Relaxed surfaces of BSi11WNb11 (Amm2)

Miller indices refer to the conventional cell with roughly a = 7.4 Å, b = 10.4 Å, c = 9.3 Å. A slab's termination, or an adsorbate's site, needn't be the most stable one. Unless it was free, the lattice is the bulk crystal's, which may come from another functional.

A (231) slab (5 B, 55 Nb, 55 Si and 5 W atoms), relaxed in r2SCAN with the first 36 atoms held:
120
Lattice="10.1703 0 0 3.7169 14.4178 0 0 0 25.5134" pbc="T T F"
Si 4.853 0.022 10.684
Nb 2.982 1.776 10.745
Si 10.555 2.53 10.717
B 7.277 9.644 10.747
Si 6.014 4.903 10.792
Si 11.737 7.403 10.799
Si 2.272 5.692 12.321
Si 7.958 8.171 12.273
Si 3.498 10.511 12.34
Si 9.232 12.896 12.335
Si 1.117 0.935 12.366
Si 6.74 3.298 12.354
Nb 8.729 1.615 12.47
W 4.196 3.918 12.516
Nb 9.95 6.438 12.495
Nb 5.457 8.803 12.514
Nb 11.193 11.225 12.485
Nb 6.723 13.583 12.477
Nb 7.915 10.716 12.848
Nb 5.383 1.157 12.923
Nb 6.818 5.907 13.028
Nb 3.558 13.125 12.998
Nb 1.262 3.432 13.112
Si 8.846 4.189 13.072
Si 4.318 6.537 13.126
B 3.025 1.741 13.188
Nb 2.447 8.291 13.187
Si 10.02 9.045 13.159
Si 5.478 11.418 13.234
Si 11.202 13.918 13.24
Si 3.706 0.268 14.715
Si 9.416 2.608 14.781
Si 4.98 4.994 14.777
Si 10.752 7.45 14.807
Si 6.205 9.813 14.796
Si 11.907 12.207 14.762
Si 1.28 4.625 7.307
Si 7.079 6.933 7.301
Si 2.626 9.404 7.302
Si 8.306 11.834 7.349
Si 3.85 14.218 7.269
Si 5.982 2.277 7.356
Nb 7.881 0.546 7.82
Nb 3.446 2.887 7.836
Nb 10.307 10.078 7.84
Si 3.428 5.453 7.931
Nb 4.646 7.678 7.879
Si 9.152 7.802 7.915
Nb 5.875 12.501 7.855
Si 10.415 12.712 7.892
Si 2.178 0.719 8
W 8.984 5.15 7.979
Si 4.715 10.273 8.006
Nb 4.76 0.049 8.2
Nb 10.276 2.467 8.189
B 7.852 3.055 8.16
Nb 11.692 7.223 8.229
Nb 12.916 12.036 8.213
Nb 6.04 4.752 8.265
Nb 7.285 9.636 8.346
Si 8.492 1.692 9.892
Si 4.004 4.047 9.937
Si 9.762 6.46 9.891
Si 10.968 11.279 9.903
Si 6.532 13.665 9.9
Nb 1.531 4.718 10.031
Si 5.376 8.872 9.96
Nb 2.806 9.517 10.048
Nb 5.988 2.296 10.08
Nb 7.265 7.086 10.05
W 8.441 11.807 10.1
Nb 4.039 14.347 10.052
Nb 8.494 4.234 10.419
Nb 9.662 9.065 10.42
Nb 4.095 6.63 10.489
Nb 11.069 13.835 10.511
Nb 5.46 11.387 10.582
Si 13.054 12.126 10.724
Nb 1.2 0.885 15.011
Nb 6.958 3.313 15.008
Nb 2.47 5.694 15.011
Nb 8.201 8.115 14.981
W 3.652 10.417 15.023
Nb 9.409 12.939 14.997
Nb 3.716 2.808 15.341
Nb 9.487 5.239 15.441
Nb 4.89 7.653 15.399
Nb 8.319 0.387 15.487
Si 5.763 1.072 15.533
Nb 10.886 9.959 15.533
Si 8.308 10.662 15.526
Nb 6.282 12.437 15.475
Si 6.977 5.901 15.609
B 2.52 8.239 15.611
Si 3.795 13.002 15.58
Si 1.247 3.457 15.658
W 9.462 2.6 17.241
Nb 3.867 0.309 17.26
Nb 5.076 5.105 17.291
Nb 10.788 7.551 17.298
Nb 6.335 9.946 17.284
Nb 12.04 12.339 17.285
Si 3.128 6.879 17.421
Nb 3.157 9.432 17.527
Si 1.838 2.033 17.586
Nb 6.486 2.22 17.62
Si 7.645 4.439 17.562
Si 8.859 9.282 17.56
Si 4.388 11.665 17.614
Si 10.193 14.111 17.595
Nb 1.972 4.645 17.673
Nb 7.685 7.039 17.678
Nb 8.903 11.889 17.654
Nb 4.22 14.296 17.66
B 8.387 0.612 17.812
Si 3.98 2.891 18.15
Si 9.71 5.302 18.203
Si 5.206 7.737 18.151
Si 6.454 12.574 18.23
Si 10.936 10.16 18.261

A (110) slab (4 B, 44 Nb, 44 Si and 4 W atoms), relaxed in r2SCAN with the first 36 atoms held:
96
Lattice="9.3004 0 0 0 12.768 0 0 0 26.8578" pbc="T T F"
Si 0.676 1.078 11.354
Nb 3.319 1.132 11.43
Nb 7.969 7.49 11.393
Si 5.326 7.544 11.468
Si 3.864 3.701 11.844
Nb 1.296 3.59 11.924
Nb 5.996 10.01 11.898
Si 8.603 9.926 11.958
Nb 7.984 12.401 12.222
Si 0.745 6.094 12.399
Si 5.395 12.491 12.417
Nb 3.334 6.249 12.548
Nb 5.958 2.191 12.919
Si 8.524 2.191 12.919
W 1.424 8.575 12.919
B 3.985 8.575 12.919
Nb 3.334 10.901 13.289
Si 5.395 4.659 13.42
Si 0.745 11.055 13.438
Nb 7.984 4.748 13.615
Nb 1.296 0.792 13.913
Nb 5.996 7.14 13.939
Si 8.603 7.224 13.879
Si 3.864 0.68 13.993
Nb 3.319 3.249 14.408
Si 5.326 9.606 14.369
Nb 7.969 9.66 14.444
Si 0.676 3.303 14.483
Nb 1.346 5.769 14.913
Nb 5.946 12.117 14.939
Si 8.514 12.229 14.859
Si 3.953 5.685 14.973
Nb 3.334 8.161 15.237
Si 5.395 1.854 15.414
Si 0.745 8.251 15.432
Nb 7.984 2.008 15.563
Si 5.35 0.287 7.435
Si 8.618 3.039 7.659
Nb 7.846 0.624 7.834
Si 3.957 9.177 7.904
Nb 6.078 2.945 8.13
Si 5.344 5.477 8.229
Nb 1.452 9.566 8.176
Si 0.602 11.921 8.241
Si 3.79 1.657 8.555
Nb 7.883 5.458 8.625
Si 8.672 7.954 8.638
Nb 3.236 11.842 8.562
Nb 1.227 1.558 8.985
Si 0.788 4.104 9.137
Nb 6.045 7.978 9.082
Si 5.479 10.539 9.093
Nb 3.35 4.044 9.455
Nb 8.045 10.481 9.547
Si 3.87 6.593 9.693
W 6.159 0.116 9.979
B 8.634 0.073 9.971
Nb 1.303 6.452 10.019
Nb 7.942 2.454 10.31
Si 5.322 2.505 10.433
Si 0.733 8.893 10.439
Nb 3.308 9.005 10.569
Nb 5.991 5.052 10.891
Nb 1.368 11.438 10.905
Si 4.018 11.45 10.861
Si 8.562 4.916 10.996
B 8.675 4.335 15.942
Nb 1.333 10.706 15.945
Si 3.919 10.728 15.851
W 6.105 4.282 15.983
Nb 7.975 6.655 16.34
Si 0.644 0.443 16.388
Si 5.387 6.811 16.419
Nb 3.275 0.418 16.459
Nb 5.958 9.297 16.8
Nb 1.367 2.829 16.905
Si 3.959 2.958 16.925
Si 8.512 9.118 17.215
Nb 7.972 11.662 17.289
Nb 3.375 5.389 17.384
Si 0.751 5.245 17.557
Nb 5.9 1.389 17.839
Nb 1.402 7.789 17.797
Si 5.398 11.646 17.779
Nb 7.918 3.87 18.138
Si 4.053 7.829 18.208
Nb 3.22 10.328 18.21
Si 8.512 1.267 18.258
Si 0.695 10.331 18.62
W 1.562 12.743 18.564
Nb 6.144 6.151 18.668
B 3.864 12.656 18.736
Si 5.308 3.796 18.803
Si 8.653 6.494 18.974
Nb 3.282 2.042 19.152
Si 0.779 2.45 19.507

A (120) slab (3 B, 33 Nb, 33 Si and 3 W atoms), relaxed in r2SCAN with the first 28 atoms held:
72
Lattice="9.3004 0 0 -4.6502 9.045 0 0 0 27.3621" pbc="T T F"
Nb 1.296 5.098 11.348
Si 3.864 5.019 11.46
Nb 3.334 2.383 11.646
Si 0.745 2.578 11.735
W 1.424 0.066 12.072
B 3.985 0.066 12.072
Si 5.395 6.599 12.409
Nb -1.316 6.795 12.498
Si -0.787 4.159 12.684
Nb 5.946 4.08 12.796
Si 5.326 1.522 13.096
Nb 7.969 1.598 13.149
Si 3.953 8.158 13.428
Nb 1.346 8.099 13.512
Si 0.745 5.586 13.85
Nb 3.334 5.736 14.004
Nb 1.308 3.092 14.2
Si 3.873 3.092 14.2
Nb 3.334 0.449 14.396
Si 0.745 0.599 14.55
Nb -3.304 7.131 14.888
Si -0.697 7.072 14.972
Nb -1.331 4.587 15.251
Si 5.326 4.663 15.304
Nb 5.946 2.105 15.604
Si -0.787 2.026 15.716
Nb 3.334 8.435 15.902
Si 0.745 8.63 15.991
Si 5.262 5.339 7.342
Nb -1.52 5.33 7.673
Si 5.396 0.558 8.005
B -0.752 3.097 8.008
W 6.227 3.121 8.167
Si 3.887 7.153 8.2
Nb 7.96 0.811 8.356
Si 0.723 4.527 8.534
Nb 1.34 7.143 8.714
Si 3.858 2.098 8.896
Nb 3.311 4.659 8.984
Nb 1.261 2.116 9.324
Si -3.836 8.581 9.307
Nb -1.296 8.745 9.82
Nb 5.964 6.043 9.91
Si -0.741 6.115 9.954
Nb -1.361 3.489 10.277
Si 5.301 3.513 10.365
Nb 6.026 1.07 10.657
Si 8.645 0.952 10.752
Nb 3.305 7.531 10.928
Si 0.698 7.662 11.1
B 3.979 6.107 16.275
W 1.456 6.139 16.359
Si 0.69 3.669 16.636
Nb 3.287 3.788 16.746
Si 3.899 1.203 16.886
Nb 1.331 1.093 17.064
Si 5.321 7.546 17.337
Nb -1.364 7.616 17.42
Nb 5.922 5.031 17.678
Si -0.803 5.114 18.041
Nb -1.308 2.574 18.063
Nb 5.915 0.022 18.362
Si 5.431 2.582 18.391
Nb 3.276 6.496 18.492
Si 8.51 0.028 18.686
Nb 1.427 4.023 18.993
Si 0.77 6.568 19.089
Nb 3.202 1.501 19.287
Si 3.968 4.15 19.389
Nb -3.174 8.209 19.641
Si 0.645 1.631 19.704
Si -0.653 8.226 20.003

A (001) slab (3 B, 33 Nb, 33 Si and 3 W atoms), relaxed in r2SCAN with the first 24 atoms held:
72
Lattice="7.3987 0 0 0 10.4058 0 0 0 27.3896" pbc="T T F"
Si 1.779 5.203 12.04
Si 5.619 5.203 12.04
Si 1.861 1.721 12.109
Si 5.538 1.721 12.109
Si 1.861 8.685 12.109
Si 5.538 8.685 12.109
Nb 3.699 0 12.672
Nb 0 3.442 12.71
Nb 3.699 3.486 12.66
Nb 3.699 6.92 12.66
Nb 0 6.963 12.71
W 0 0 12.788
Nb 1.65 1.681 14.698
Nb 5.749 1.681 14.698
Nb 1.872 5.203 14.683
Nb 5.526 5.203 14.683
Nb 1.65 8.725 14.698
Nb 5.749 8.725 14.698
Si 3.699 0 15.237
Si 3.699 3.349 15.228
Si 3.699 7.056 15.228
B 0 0 15.349
Si 0 3.545 15.317
Si 0 6.861 15.317
Si 1.852 0 7.399
Si 5.547 0 7.399
Si 1.801 3.553 7.397
Si 5.597 3.553 7.397
Si 1.801 6.852 7.397
Si 5.597 6.852 7.397
Nb 3.699 1.776 8.015
Nb 3.699 8.63 8.015
Nb 0 1.774 8.061
Nb 3.699 5.203 8.079
Nb 0 8.631 8.061
W 0 5.203 8.332
Nb 1.88 0 10.027
Nb 5.519 0 10.027
Nb 1.658 3.526 10.039
Nb 5.741 3.526 10.039
Nb 1.658 6.88 10.039
Nb 5.741 6.88 10.039
Si 3.699 1.847 10.554
Si 3.699 5.203 10.592
Si 3.699 8.559 10.554
Si 0 1.656 10.656
Si 0 8.75 10.656
B 0 5.203 10.763
Si 1.772 0 16.706
Si 5.626 0 16.706
Si 1.861 3.477 16.764
Si 5.538 3.477 16.764
Si 1.861 6.929 16.764
Si 5.538 6.929 16.764
Nb 3.699 1.699 17.322
W 0 5.203 17.299
Nb 3.699 8.707 17.322
Nb 0 1.762 17.377
Nb 3.699 5.203 17.366
Nb 0 8.644 17.377
Nb 1.878 0 19.332
Nb 5.521 0 19.332
Nb 1.734 3.556 19.343
Nb 5.665 3.556 19.343
Nb 1.734 6.85 19.343
Nb 5.665 6.85 19.343
B 0 5.203 19.474
Si 3.699 1.8 19.905
Si 3.699 8.606 19.905
Si 0 1.766 20.027
Si 3.699 5.203 20.04
Si 0 8.64 20.027
